Relaxed structures from a DFT study of an O vacancy holding one H in amorphous In-Ga-Zn oxide (In:Ga:Zn = 5:1:6)

They can include metastable forms and reference structures, such as a clean host or a free molecule. Learned potentials proposed many of the starting structures, and made any amorphous part.

A periodic cell (Ga6HIn30O89Zn36, charge +1), relaxed in r2SCAN:
162
Lattice="12.7801 0 0 0 12.7801 0 0 0 12.7801" pbc="T T T"
Zn 1.794 6.073 0.082
O 2.042 10.319 0.187
Zn 11.786 1.488 0.304
Zn 9.713 4.001 0.308
Zn 8.038 6.999 0.263
O 12.005 9.95 0.262
O 7.261 0.07 0.484
O 5.446 9.646 0.528
O 4.143 0.022 0.628
In 11.599 6.38 0.842
Zn 4.405 8.049 0.762
O 10.82 12.672 1.024
O 5.319 2.866 1.123
In 8.935 1.008 1.235
O 0.362 2.445 1.251
Zn 6.839 4.061 1.299
In 5.664 11.633 1.306
O 8.513 3.009 1.707
O 0.756 5.643 1.659
In 8.565 9.834 1.771
O 10.803 4.669 1.94
O 7.754 7.974 1.871
Zn 2.428 10.107 2.133
In 12.074 9.463 2.321
H 10.091 10.416 2.344
O 1.207 8.628 2.409
O 11.082 7.673 2.491
Zn 12.658 4.065 2.554
Zn 1.147 1.267 2.674
Ga 4.937 2.066 2.703
O 4.303 7.665 2.66
O 4.163 10.685 2.7
O 6.716 5.244 2.84
O 7.008 10.757 2.84
O 1.786 11.873 3
O 5.587 0.37 3.099
O 3.055 1.634 3.062
O 9.029 0.399 3.28
Zn 7.837 6.763 3.295
In 5.555 9.213 3.295
In 9.324 4.032 3.357
In 1.574 6.759 3.398
O 12.403 0.466 3.548
O 3.016 5.27 3.523
Zn 10.722 12.257 3.487
In 4.979 5.962 3.765
In 3.683 12.398 3.821
Zn 7.253 12.491 3.856
O 11.844 10.641 3.95
O 0.735 3.109 4.116
Ga 11.086 6.86 4.134
O 4.973 3.112 4.197
O 12.498 5.696 4.17
O 9.402 6.042 4.257
In 2.839 3.405 4.382
Ga 0.585 11.611 4.406
O 6.539 7.647 4.476
O 10.749 2.97 4.561
O 7.947 3.1 4.614
Zn 12.483 1.537 5.124
In 9.232 1.649 5.282
O 1.887 7.614 5.325
O 5.064 9.89 5.284
O 8.734 10.075 5.437
O 1.63 10.33 5.522
In 12.162 4.214 5.609
In 6.349 3.704 5.723
O 11.432 7.755 5.727
Zn 3.286 9.065 5.731
O 10.365 12.643 5.704
O 7.559 0.173 5.769
O 5.007 5.306 5.771
O 3.768 12.566 5.879
In 7.022 8.962 5.982
O 0.457 12.642 5.992
Zn 8.918 6.124 6.148
Zn 0.335 8.936 6.071
Ga 8.859 11.689 6.226
O 2.904 2.862 6.33
Zn 10.12 9.068 6.479
O 12.395 2.514 6.846
Zn 5.031 11.241 6.824
O 10.553 5.167 6.94
O 7.539 5.06 6.967
O 4.092 7.666 7.032
O 8.603 7.852 6.992
O 0.878 5.034 7.088
In 2.005 11.785 7.146
Zn 11.699 11.972 7.058
In 4.185 1.466 7.197
In 2.327 6.609 7.224
O 11.606 10.054 7.19
Zn 5.638 6.199 7.267
O 9.098 2.2 7.389
O 5.985 2.554 7.508
In 12.002 6.483 7.605
O 6.319 9.89 7.676
In 1.485 2.877 7.819
O 3.442 10.363 7.843
O 0.678 7.932 7.895
In 7.416 0.978 8.01
Zn 10.997 2.042 8.125
O 8.649 11.814 8.059
O 5.515 12.737 8.103
O 2.379 0.818 8.181
In 8.934 4.209 8.304
Zn 4.874 8.797 8.382
O 11.399 0.254 8.688
Zn 7.949 7.594 8.82
O 0.846 11.217 8.934
O 6.068 6.911 8.952
Zn 12.421 9.563 8.972
Zn 7.403 10.702 9.033
O 3.439 3.017 9.13
O 2.713 6.303 9.421
O 10.536 3.34 9.543
Zn 5.537 3.061 9.636
O 12.354 5.854 9.611
O 8.858 6.007 9.623
Zn 9.831 12.35 9.587
O 0.607 2.292 9.731
Zn 0.186 0.1 9.828
O 11.016 8.41 9.793
In 2.679 10.229 9.813
O 7.588 3.523 9.879
O 8.377 0.808 10.005
O 8.053 9.117 9.982
Zn 4.92 12.465 9.955
Zn 2.627 1.45 10.059
Zn 1.046 7.105 10.117
Zn 3.044 4.501 10.265
O 4.453 9.029 10.277
In 12.372 3.935 10.538
O 1.141 9.025 10.508
In 10.608 6.507 10.648
In 4.5 6.915 10.611
O 6.392 11.349 10.585
O 3.127 12.114 10.557
Zn 9.131 2.467 10.685
O 5.035 4.784 10.657
O 5.524 1.422 10.781
In 7.096 5.376 10.798
O 10.625 11.237 10.928
In 9.772 9.338 11.232
Zn 7.129 0.243 11.381
In 6.47 9.418 11.508
O 1.536 4.52 11.561
O 6.446 7.245 11.762
O 0.197 12.774 11.894
O 2.689 1.691 11.983
O 11.184 4.918 11.992
O 0.284 7.332 12.314
Ga 0.791 9.111 12.333
O 10.056 2.128 12.379
O 3.371 7.001 12.392
O 9.935 7.446 12.421
Ga 11.549 11.658 12.444
Zn 4.666 1.708 12.502
O 8.312 9.995 12.545
In 2.348 12.361 12.498
Zn 1.583 3.01 12.706
O 7.985 5.029 12.705

A periodic cell (Ga6HIn30O89Zn36, charge +1), relaxed in HSE06:
162
Lattice="12.7801 0 0 0 12.7801 0 0 0 12.7801" pbc="T T T"
Zn 1.817 6.079 0.084
Zn 8.061 7 0.241
O 2.022 10.332 0.206
Zn 11.774 1.487 0.313
Zn 9.717 4.012 0.317
O 12.013 9.955 0.282
O 7.259 0.062 0.481
O 5.449 9.654 0.501
O 4.143 12.771 0.613
In 11.623 6.373 0.83
Zn 4.447 8.034 0.773
O 10.801 12.674 1.041
O 5.329 2.847 1.139
In 8.901 1.031 1.23
O 0.362 2.451 1.237
Zn 6.838 4.068 1.319
In 5.658 11.618 1.306
O 8.521 3.026 1.729
O 0.77 5.658 1.668
In 8.544 9.811 1.767
O 10.818 4.67 1.936
O 7.806 7.937 1.865
Zn 2.412 10.123 2.152
In 12.088 9.43 2.324
H 10.071 10.383 2.331
Zn 12.681 4.072 2.547
O 11.113 7.646 2.486
O 1.214 8.622 2.45
Zn 1.154 1.315 2.695
Ga 4.944 2.058 2.72
O 4.326 7.681 2.672
O 4.164 10.692 2.702
O 6.666 5.255 2.844
O 6.997 10.739 2.833
O 1.798 11.876 3.034
O 5.584 0.357 3.096
O 3.066 1.641 3.07
O 9.032 0.413 3.263
Zn 7.811 6.749 3.304
In 5.53 9.235 3.338
Zn 10.754 12.291 3.313
In 9.368 4.018 3.366
In 1.56 6.752 3.425
O 12.42 0.482 3.539
O 3.012 5.277 3.56
In 4.963 5.986 3.771
In 3.685 12.403 3.82
Zn 7.264 12.485 3.841
O 11.838 10.675 3.882
O 0.755 3.11 4.116
Ga 11.078 6.84 4.128
O 4.98 3.064 4.234
O 12.493 5.684 4.182
O 9.399 6.024 4.25
In 2.858 3.404 4.395
Ga 0.57 11.62 4.406
O 6.55 7.685 4.482
O 10.765 2.958 4.578
O 7.98 3.12 4.625
Zn 12.448 1.526 5.131
In 9.232 1.647 5.285
O 1.863 7.609 5.341
O 5.048 9.888 5.301
O 8.732 10.096 5.459
O 1.6 10.336 5.535
In 12.184 4.203 5.611
In 6.37 3.701 5.717
O 5.052 5.305 5.744
O 11.418 7.745 5.713
O 10.369 12.682 5.739
O 7.573 0.18 5.755
Zn 3.259 9.077 5.769
O 3.761 12.573 5.871
In 7.038 8.98 5.984
O 0.451 12.643 5.993
Zn 0.32 8.932 6.075
Zn 8.928 6.115 6.154
Ga 8.878 11.713 6.229
O 2.908 2.868 6.339
Zn 10.116 9.061 6.464
Zn 5.019 11.239 6.831
O 12.408 2.521 6.852
O 10.566 5.161 6.939
O 7.553 5.045 6.975
O 4.063 7.644 7.031
O 8.594 7.848 6.986
O 0.88 5.039 7.091
In 2 11.798 7.137
Zn 11.7 11.973 7.069
In 4.191 1.464 7.175
In 2.304 6.618 7.237
O 11.592 10.053 7.19
Zn 5.636 6.197 7.255
O 9.09 2.203 7.394
O 5.986 2.541 7.487
In 12.009 6.461 7.595
O 6.312 9.882 7.667
In 1.494 2.86 7.817
O 3.419 10.356 7.82
O 0.652 7.92 7.901
In 7.416 0.979 8.003
Zn 11 2.044 8.124
O 8.635 11.825 8.058
O 5.518 12.744 8.094
O 2.398 0.823 8.174
In 8.928 4.202 8.311
Zn 4.886 8.767 8.372
O 11.392 0.257 8.707
Zn 7.942 7.591 8.821
O 6.052 6.94 8.927
O 0.846 11.217 8.915
Zn 12.413 9.556 8.961
Zn 7.392 10.698 9.019
O 3.433 3.033 9.133
O 2.706 6.322 9.429
O 10.536 3.347 9.541
Zn 5.53 3.061 9.64
O 12.337 5.867 9.607
O 8.852 6.004 9.631
Zn 9.819 12.353 9.593
O 0.611 2.325 9.725
Zn 0.165 0.064 9.848
O 11.017 8.417 9.824
In 2.679 10.219 9.783
O 7.586 3.532 9.881
Zn 4.918 12.462 9.947
O 8.363 0.814 10.002
O 8.055 9.123 9.976
Zn 2.632 1.469 10.055
Zn 1.034 7.12 10.12
Zn 3.042 4.524 10.258
O 4.438 9.022 10.259
In 12.376 3.959 10.519
O 1.144 9.045 10.509
O 3.119 12.091 10.539
O 5.047 4.806 10.636
In 10.598 6.51 10.643
In 4.508 6.923 10.61
O 6.386 11.34 10.576
Zn 9.135 2.464 10.678
O 5.508 1.418 10.784
In 7.099 5.367 10.809
O 10.59 11.246 10.965
In 9.761 9.337 11.229
Zn 7.113 0.233 11.374
In 6.475 9.419 11.498
O 1.535 4.519 11.566
O 6.465 7.248 11.734
O 0.181 12.761 11.902
O 2.683 1.661 11.984
O 11.196 4.926 11.98
O 0.312 7.344 12.325
Ga 0.788 9.129 12.327
O 10.035 2.131 12.396
O 3.419 6.972 12.405
O 9.96 7.44 12.412
Zn 4.664 1.688 12.519
O 8.306 9.955 12.546
Ga 11.537 11.651 12.466
In 2.362 12.339 12.472
Zn 1.593 2.997 12.692
O 7.982 5.023 12.702

A periodic cell (Ga6In30O90Zn36), relaxed in r2SCAN:
162
Lattice="12.7801 0 0 0 12.7801 0 0 0 12.7801" pbc="T T T"
Zn 1.766 6.082 0.021
O 2.086 10.344 0.123
Zn 11.759 1.569 0.224
Zn 9.677 4.057 0.273
Zn 8.034 7.019 0.257
O 12.046 9.976 0.277
O 7.223 0.08 0.468
O 5.449 9.641 0.548
O 4.132 0.041 0.649
In 11.603 6.368 0.832
Zn 4.379 8.059 0.768
O 10.784 0.021 0.971
O 5.294 2.87 1.133
In 8.858 1.089 1.184
O 0.352 2.405 1.26
Zn 6.786 4.105 1.274
In 5.641 11.635 1.319
O 0.767 5.591 1.618
O 8.459 3.071 1.678
In 8.555 9.844 1.788
O 10.802 4.632 1.909
O 7.765 7.968 1.885
Zn 2.416 10.112 2.091
O 1.22 8.582 2.182
In 12.036 9.452 2.403
Zn 12.658 4.036 2.535
O 11.125 7.594 2.496
O 10.269 10.523 2.541
Zn 1.078 1.225 2.748
Ga 4.908 2.057 2.709
O 4.282 7.665 2.672
O 4.152 10.666 2.709
O 6.659 5.269 2.819
O 6.998 10.771 2.846
O 1.796 11.854 3.026
O 5.573 0.369 3.109
O 3.038 1.604 3.076
Zn 10.648 12.307 3.079
O 8.963 0.528 3.251
In 9.331 4.008 3.335
Zn 7.818 6.746 3.302
In 1.574 6.767 3.309
In 5.567 9.205 3.291
O 2.979 5.244 3.521
O 12.349 0.233 3.568
In 4.935 5.949 3.767
In 3.686 12.371 3.86
Zn 7.252 12.492 3.85
O 0.704 2.978 4.069
O 12.507 5.619 4.145
Ga 11.094 6.793 4.129
O 4.953 3.135 4.188
O 9.39 6.001 4.236
O 12.35 10.044 4.341
In 2.798 3.369 4.367
O 10.749 2.894 4.512
O 6.541 7.65 4.487
Ga 0.647 11.505 4.47
O 7.945 3.149 4.627
Zn 12.288 1.347 5.147
O 1.887 7.611 5.242
In 9.187 1.639 5.254
O 5.131 9.918 5.285
O 8.772 10.087 5.47
In 12.171 4.121 5.565
O 1.895 10.358 5.638
In 6.329 3.737 5.717
Zn 3.354 9.046 5.687
O 7.58 0.151 5.763
O 4.975 5.34 5.788
O 11.389 7.641 5.754
O 10.406 12.718 5.788
Zn 0.344 8.97 5.882
O 3.839 12.601 5.904
In 7.056 8.98 5.98
O 0.494 12.576 6.021
Zn 8.938 6.121 6.135
Ga 8.922 11.706 6.238
O 2.907 2.884 6.331
Zn 10.163 9.053 6.453
O 12.377 2.444 6.816
Zn 5.079 11.264 6.838
O 10.552 5.098 6.907
O 0.885 4.998 7.033
O 7.527 5.09 6.956
O 4.08 7.716 7.036
O 8.619 7.845 6.984
Zn 11.733 11.93 7.101
In 4.2 1.498 7.211
In 2.329 6.605 7.155
O 11.626 10.023 7.216
In 2.072 11.773 7.215
Zn 5.651 6.23 7.273
O 9.085 2.215 7.374
O 6 2.576 7.487
In 12.021 6.442 7.527
O 6.345 9.875 7.691
In 1.463 2.837 7.788
O 0.699 7.896 7.868
In 7.429 0.991 8.004
O 3.568 10.492 8.04
Zn 10.971 2.014 8.107
O 8.66 11.825 8.071
O 5.55 12.769 8.116
O 2.392 0.834 8.187
In 8.942 4.225 8.276
Zn 4.837 8.865 8.399
O 11.408 0.247 8.714
Zn 7.965 7.619 8.81
O 6.089 6.896 8.972
Zn 12.469 9.533 8.954
Zn 7.422 10.703 9.04
O 0.868 11.21 8.979
O 3.48 3.003 9.128
O 2.734 6.285 9.376
O 10.539 3.333 9.515
Zn 5.543 3.07 9.649
O 12.349 5.859 9.558
O 8.886 6.024 9.602
Zn 9.829 12.359 9.607
O 0.618 2.305 9.714
O 11.046 8.454 9.835
Zn 0.181 0.079 9.86
O 7.58 3.553 9.851
In 2.693 10.254 9.942
Zn 4.91 12.463 9.936
O 8.371 0.826 10.005
Zn 1.057 7.128 10
O 8.075 9.122 9.997
Zn 2.628 1.472 10.074
Zn 3.045 4.496 10.237
O 4.472 9.019 10.322
In 12.37 3.951 10.5
O 1.171 8.997 10.54
In 10.637 6.545 10.634
In 4.493 6.912 10.611
O 6.381 11.344 10.58
O 3.123 12.177 10.596
Zn 9.11 2.501 10.653
O 5.032 4.792 10.674
O 5.522 1.427 10.787
In 7.096 5.42 10.754
O 10.592 11.284 10.989
In 9.791 9.361 11.264
Zn 7.111 0.242 11.361
O 1.529 4.511 11.533
In 6.473 9.419 11.517
O 6.444 7.258 11.766
O 0.181 0.027 11.912
O 2.682 1.733 12.003
O 11.182 4.93 11.959
O 0.246 7.314 12.293
O 10.011 2.195 12.35
O 3.365 7 12.393
O 9.926 7.446 12.419
Ga 0.798 9.085 12.387
Zn 4.661 1.715 12.503
Ga 11.549 11.667 12.496
In 2.325 12.413 12.53
O 8.307 9.998 12.559
Zn 1.565 3.04 12.735
O 7.954 5.053 12.676

A periodic cell (Ga6HIn30O89Zn36, net moment 1 μB), relaxed in r2SCAN:
162
Lattice="12.7801 0 0 0 12.7801 0 0 0 12.7801" pbc="T T T"
Zn 1.864 5.987 0.16
Zn 8.111 6.959 0.239
O 1.965 10.237 0.192
Zn 11.749 1.39 0.273
Zn 9.753 3.958 0.352
O 7.192 0.052 0.505
O 5.453 9.61 0.542
O 4.11 12.715 0.672
In 11.637 6.34 0.782
Zn 4.477 7.992 0.837
O 10.697 12.582 1.02
O 5.364 2.795 1.121
In 8.854 1.004 1.234
O 0.289 2.361 1.249
Zn 6.864 4.016 1.306
In 5.652 11.567 1.359
O 0.733 5.604 1.695
H 12.607 11.16 1.661
O 8.547 3.003 1.752
O 7.866 7.943 1.837
In 8.673 9.833 1.842
O 10.808 4.694 1.996
In 12.152 9.528 2.217
Zn 2.393 10.092 2.182
O 11.159 7.709 2.38
O 1.229 8.585 2.512
Zn 1.132 1.31 2.739
Ga 4.955 2.034 2.72
Zn 12.619 4.061 2.67
O 4.439 7.599 2.727
O 6.756 5.221 2.823
O 4.159 10.62 2.755
O 7.023 10.721 2.873
O 5.603 0.341 3.149
O 3.099 1.597 3.066
O 1.767 11.858 3.098
Zn 10.771 12.294 3.117
O 9.047 0.408 3.295
Zn 7.831 6.758 3.266
In 9.352 4.021 3.413
In 1.553 6.695 3.425
In 5.59 9.183 3.427
O 2.996 5.205 3.462
O 12.362 0.475 3.611
In 4.974 5.803 3.72
In 3.672 12.372 3.838
Zn 7.288 12.453 3.896
O 0.783 2.998 4.02
Ga 11.086 6.839 3.998
O 11.669 10.659 4.014
O 5.001 3.2 4.13
O 9.41 6.046 4.237
O 12.475 5.668 4.279
In 2.83 3.374 4.398
Ga 0.483 11.658 4.455
O 7.954 3.072 4.636
O 6.706 7.667 4.567
O 10.776 3.097 4.741
Zn 12.42 1.689 5.131
In 9.27 1.646 5.317
O 1.937 7.533 5.331
O 11.369 8.022 5.395
O 5.059 9.771 5.385
Zn 10.61 9.834 5.426
O 8.707 10.221 5.357
O 1.536 10.314 5.521
O 5.021 5.287 5.748
O 7.538 0.214 5.804
In 6.349 3.67 5.753
Zn 3.312 8.946 5.8
Zn 0.453 8.755 5.897
O 3.794 12.451 5.899
O 10.343 12.678 5.878
In 12.075 4.487 6.015
Zn 8.815 6.101 6.085
In 7.237 8.924 6.077
O 0.418 12.675 6.053
O 2.939 2.621 6.258
Ga 8.823 11.748 6.333
O 12.366 2.569 6.912
Zn 5.052 11.146 6.857
O 1.148 4.788 7.04
O 7.525 5.024 6.969
O 10.523 5.525 7.079
O 8.771 7.797 7.119
In 1.995 11.748 7.128
In 4.226 1.336 7.205
O 3.901 7.579 7.187
O 11.361 10.047 7.249
Zn 11.707 11.983 7.173
Zn 5.463 6.215 7.267
O 9.084 2.228 7.427
In 2.058 6.593 7.378
O 5.962 2.513 7.525
In 10.962 7.643 7.551
O 0.364 7.925 7.724
O 6.366 9.793 7.719
In 1.547 2.801 7.79
O 3.428 10.314 7.849
In 7.409 0.996 8.07
O 8.57 11.828 8.14
O 5.542 12.653 8.141
O 2.432 0.746 8.22
Zn 10.976 2.027 8.16
In 8.932 4.238 8.317
Zn 4.871 8.732 8.403
O 11.362 0.264 8.78
O 6.014 6.911 8.925
Zn 7.879 7.561 8.879
Zn 12.525 9.565 8.908
O 0.833 11.225 8.933
O 3.428 2.993 9.148
Zn 7.399 10.649 9.101
O 2.661 6.291 9.525
O 10.517 3.349 9.571
O 12.384 5.737 9.616
O 10.968 8.287 9.622
Zn 9.787 12.337 9.648
Zn 5.498 3.031 9.65
O 8.795 5.971 9.661
O 0.635 2.196 9.761
In 2.694 10.177 9.821
Zn 0.165 0.094 9.885
O 7.556 3.49 9.877
O 8.095 9.077 10.044
Zn 4.904 12.399 9.987
O 8.345 0.815 10.056
Zn 2.632 1.416 10.09
Zn 0.949 6.953 10.233
Zn 3.025 4.471 10.285
O 4.453 8.999 10.306
O 1.123 8.945 10.408
In 12.431 3.876 10.525
In 10.633 6.325 10.566
O 6.386 11.302 10.642
O 3.115 12.041 10.603
Zn 9.121 2.472 10.702
O 5.021 4.767 10.664
In 4.479 6.898 10.655
O 5.474 1.379 10.795
In 7.074 5.311 10.848
O 10.582 11.218 10.936
In 9.874 9.259 11.266
Zn 7.093 0.222 11.402
O 1.581 4.445 11.635
In 6.542 9.379 11.579
O 6.47 7.201 11.77
O 0.146 12.691 11.948
O 2.664 1.609 12.023
O 11.219 4.81 12.029
Ga 0.753 9.053 12.233
O 0.389 7.238 12.284
O 9.981 7.322 12.31
O 10.013 2.07 12.403
Zn 4.637 1.621 12.543
O 3.446 6.914 12.494
Ga 11.535 11.514 12.489
In 2.31 12.288 12.534
O 8.399 9.937 12.597
O 8.009 4.975 12.72
O 11.8 9.663 12.674
Zn 1.542 2.923 12.752

A periodic cell (Ga6HIn30O89Zn36, net moment 1 μB), relaxed in HSE06:
162
Lattice="12.7801 0 0 0 12.7801 0 0 0 12.7801" pbc="T T T"
Zn 1.893 6 0.163
Zn 8.142 6.956 0.221
O 1.952 10.255 0.19
Zn 11.753 1.371 0.279
Zn 9.767 3.953 0.366
O 7.206 0.036 0.503
O 5.473 9.611 0.505
O 4.118 12.688 0.653
In 11.66 6.333 0.775
Zn 4.533 7.975 0.842
O 10.694 12.572 1.008
O 5.369 2.777 1.139
In 8.852 1 1.235
O 0.298 2.35 1.243
Zn 6.878 3.999 1.335
In 5.651 11.547 1.35
O 0.743 5.606 1.696
H 12.617 11.14 1.692
O 8.563 2.993 1.775
O 7.951 7.901 1.837
In 8.644 9.813 1.829
O 10.82 4.69 1.995
In 12.162 9.511 2.231
Zn 2.377 10.101 2.178
O 11.198 7.687 2.38
O 1.235 8.575 2.531
Zn 1.134 1.305 2.745
Ga 4.955 2.02 2.737
Zn 12.635 4.052 2.659
O 4.493 7.597 2.732
O 4.161 10.618 2.726
O 6.716 5.236 2.814
O 7.009 10.702 2.866
O 3.106 1.581 3.077
O 1.779 11.845 3.131
Zn 10.786 12.288 3.1
O 5.599 0.328 3.152
O 9.056 0.404 3.282
Zn 7.79 6.758 3.29
In 9.385 4.008 3.419
In 1.513 6.679 3.44
O 2.963 5.195 3.484
In 5.56 9.205 3.487
O 12.372 0.462 3.616
In 4.932 5.77 3.678
In 3.684 12.349 3.838
Zn 7.301 12.449 3.876
O 0.793 2.985 4.016
Ga 11.069 6.826 3.995
O 11.683 10.65 4.019
O 4.996 3.191 4.141
O 9.399 6.027 4.232
O 12.453 5.652 4.289
In 2.829 3.348 4.396
Ga 0.485 11.654 4.467
O 7.966 3.094 4.637
O 6.749 7.763 4.584
O 10.775 3.088 4.757
Zn 12.414 1.686 5.131
In 9.255 1.66 5.327
O 1.879 7.514 5.332
O 11.339 8.009 5.396
O 4.942 9.806 5.371
Zn 10.621 9.836 5.426
O 8.731 10.251 5.374
O 1.519 10.311 5.559
O 5.087 5.325 5.697
O 7.553 0.228 5.788
In 6.362 3.686 5.753
Zn 3.234 8.959 5.783
Zn 0.419 8.754 5.902
O 3.775 12.484 5.89
O 10.349 12.716 5.892
In 12.077 4.487 6.031
Zn 8.848 6.069 6.1
In 7.331 8.926 6.109
O 0.426 12.674 6.057
O 2.962 2.679 6.28
Ga 8.837 11.782 6.335
Zn 5.03 11.157 6.835
O 12.379 2.578 6.914
O 7.56 4.992 6.975
O 1.129 4.796 7.072
O 10.548 5.525 7.092
O 8.79 7.771 7.142
In 1.998 11.768 7.139
In 4.225 1.349 7.188
Zn 5.387 6.275 7.226
O 3.827 7.596 7.181
O 11.364 10.053 7.246
Zn 11.716 11.992 7.178
O 9.075 2.222 7.438
In 2.013 6.602 7.391
O 5.963 2.51 7.506
In 10.962 7.633 7.557
O 0.341 7.924 7.73
O 6.36 9.803 7.664
In 1.554 2.812 7.793
O 3.426 10.354 7.876
In 7.403 0.999 8.07
O 8.556 11.835 8.133
O 5.542 12.671 8.123
O 2.442 0.772 8.212
Zn 10.982 2.035 8.156
In 8.914 4.217 8.342
Zn 4.847 8.758 8.37
O 11.355 0.271 8.787
O 5.976 6.967 8.867
Zn 7.86 7.531 8.899
Zn 12.521 9.572 8.899
O 0.83 11.237 8.921
Zn 7.377 10.641 9.071
O 3.421 3.018 9.16
O 2.657 6.312 9.534
O 10.517 3.354 9.573
O 12.383 5.75 9.641
O 10.951 8.272 9.615
Zn 9.779 12.332 9.637
Zn 5.488 3.033 9.651
O 8.782 5.949 9.683
O 0.633 2.221 9.761
In 2.686 10.177 9.821
Zn 0.154 0.092 9.889
O 7.553 3.481 9.895
O 8.091 9.081 10.021
Zn 4.9 12.398 9.967
O 8.337 0.81 10.053
Zn 2.635 1.445 10.089
Zn 3.028 4.502 10.291
Zn 0.952 6.966 10.261
O 4.434 8.997 10.285
O 1.111 8.968 10.412
In 12.436 3.893 10.522
O 5.04 4.794 10.639
In 10.623 6.314 10.56
In 4.497 6.913 10.638
O 6.38 11.293 10.621
O 3.107 12.037 10.587
Zn 9.134 2.452 10.701
O 5.463 1.373 10.793
In 7.082 5.277 10.886
O 10.562 11.201 10.931
In 9.866 9.246 11.247
Zn 7.08 0.206 11.395
O 1.583 4.445 11.647
In 6.557 9.379 11.559
O 6.503 7.198 11.731
O 0.136 12.677 11.944
O 2.663 1.592 12.028
O 11.229 4.813 12.026
Ga 0.742 9.073 12.233
O 0.419 7.254 12.303
O 10.012 7.319 12.292
O 10.01 2.068 12.419
O 3.504 6.887 12.496
Ga 11.517 11.506 12.476
In 2.325 12.28 12.51
Zn 4.643 1.605 12.554
O 8.402 9.895 12.586
O 8.017 4.961 12.735
O 11.8 9.67 12.68
Zn 1.558 2.918 12.754

A periodic cell (Ga6HIn30O89Zn36, charge -1), relaxed in r2SCAN:
162
Lattice="12.7801 0 0 0 12.7801 0 0 0 12.7801" pbc="T T T"
Zn 1.866 5.979 0.149
Zn 11.743 1.424 0.224
O 1.981 10.272 0.167
Zn 8.111 7.052 0.298
Zn 9.734 3.985 0.351
O 7.177 0.082 0.473
O 5.42 9.612 0.549
O 4.132 12.719 0.661
In 11.652 6.306 0.788
Zn 4.433 8.006 0.838
O 10.692 12.633 0.912
O 5.361 2.812 1.118
In 8.831 1.031 1.205
O 0.304 2.297 1.256
Zn 6.842 4.05 1.319
In 5.672 11.569 1.357
O 8.51 3.016 1.742
O 0.743 5.533 1.676
H 12.608 11.169 1.801
O 7.893 8.028 1.912
O 10.817 4.633 1.989
In 8.88 9.895 1.96
Zn 2.379 10.09 2.165
In 12.041 9.54 2.291
O 11.217 7.612 2.406
O 1.203 8.569 2.363
Zn 1.092 1.176 2.744
Ga 4.966 2.039 2.719
Zn 12.615 3.997 2.683
O 4.418 7.622 2.733
O 6.704 5.247 2.824
O 4.147 10.612 2.76
O 7.043 10.733 2.843
Zn 10.69 12.166 2.92
O 3.118 1.586 3.044
O 5.626 0.348 3.137
O 1.786 11.916 3.114
O 9.044 0.439 3.264
Zn 7.824 6.754 3.261
In 9.353 3.975 3.411
In 1.515 6.701 3.367
In 5.651 9.182 3.375
O 2.961 5.199 3.476
O 12.25 0.278 3.628
In 4.935 5.83 3.738
In 3.712 12.369 3.848
Zn 7.306 12.427 3.879
O 0.767 2.85 3.983
Ga 11.066 6.761 4.017
O 4.995 3.204 4.135
O 9.378 5.977 4.229
O 12.462 5.58 4.269
In 2.806 3.333 4.356
O 12.13 10.187 4.36
Ga 0.547 11.608 4.491
O 7.944 3.057 4.642
O 6.677 7.625 4.582
O 10.778 3.04 4.73
Zn 12.365 1.595 5.108
In 9.256 1.603 5.292
O 1.861 7.559 5.254
O 11.239 7.898 5.449
O 5.12 9.786 5.358
Zn 10.566 9.757 5.437
O 8.695 10.197 5.364
O 1.787 10.331 5.59
In 6.345 3.702 5.748
Zn 3.312 8.986 5.709
O 7.551 0.185 5.792
O 4.986 5.301 5.761
Zn 0.411 8.856 5.763
O 3.859 12.492 5.903
O 10.347 12.65 5.888
In 12.044 4.455 6.032
Zn 8.804 6.117 6.085
In 7.2 8.911 6.076
O 0.454 12.638 6.066
O 2.946 2.658 6.25
Ga 8.831 11.719 6.346
Zn 5.094 11.172 6.844
O 12.376 2.536 6.888
O 7.517 5.031 6.97
O 1.111 4.811 7.057
O 10.495 5.487 7.103
O 3.833 7.664 7.142
O 8.739 7.791 7.136
In 4.244 1.376 7.201
Zn 5.389 6.28 7.249
In 2.063 11.76 7.17
Zn 11.722 11.953 7.169
In 1.997 6.653 7.324
O 11.296 10.043 7.284
O 9.086 2.228 7.411
O 5.978 2.544 7.529
In 10.954 7.631 7.572
O 0.348 7.999 7.654
O 6.368 9.809 7.723
In 1.55 2.817 7.776
O 3.534 10.44 7.995
In 7.421 1.005 8.059
Zn 10.971 2.021 8.139
O 8.559 11.826 8.145
O 5.568 12.691 8.141
O 2.452 0.782 8.22
In 8.927 4.249 8.31
Zn 4.816 8.801 8.404
O 11.374 0.265 8.768
O 5.959 6.982 8.887
Zn 7.844 7.57 8.889
Zn 12.521 9.575 8.898
O 0.844 11.232 8.932
O 3.435 3.025 9.141
Zn 7.394 10.643 9.115
O 2.657 6.322 9.502
Zn 5.509 3.056 9.64
O 10.527 3.353 9.55
O 12.382 5.769 9.612
O 10.96 8.282 9.637
Zn 9.793 12.332 9.624
O 0.646 2.212 9.747
O 8.78 5.982 9.673
Zn 0.189 0.115 9.858
O 7.565 3.508 9.897
In 2.681 10.197 9.9
O 8.361 0.825 10.045
Zn 4.896 12.393 9.961
Zn 2.653 1.452 10.098
O 8.09 9.079 10.064
Zn 0.956 6.976 10.247
Zn 3.027 4.511 10.262
O 4.436 9.011 10.339
O 1.096 8.963 10.44
In 12.437 3.896 10.499
O 5.038 4.795 10.65
In 10.623 6.338 10.577
In 4.492 6.922 10.645
O 3.106 12.094 10.611
Zn 9.131 2.484 10.685
O 6.38 11.309 10.651
O 5.464 1.396 10.775
In 7.094 5.319 10.899
O 10.583 11.197 10.9
In 9.862 9.258 11.299
Zn 7.08 0.246 11.371
O 1.579 4.443 11.621
In 6.575 9.4 11.63
O 6.482 7.215 11.777
O 0.155 12.707 11.916
O 2.674 1.644 12.036
O 11.222 4.809 12.015
O 0.392 7.232 12.292
O 9.995 7.319 12.336
Ga 0.749 9.053 12.29
O 10.001 2.116 12.392
Ga 11.543 11.528 12.434
Zn 4.653 1.628 12.54
O 3.449 6.899 12.486
In 2.314 12.328 12.544
O 11.813 9.699 12.7
O 8.416 9.886 12.674
Zn 1.537 2.943 12.775
O 8.017 5.036 12.771
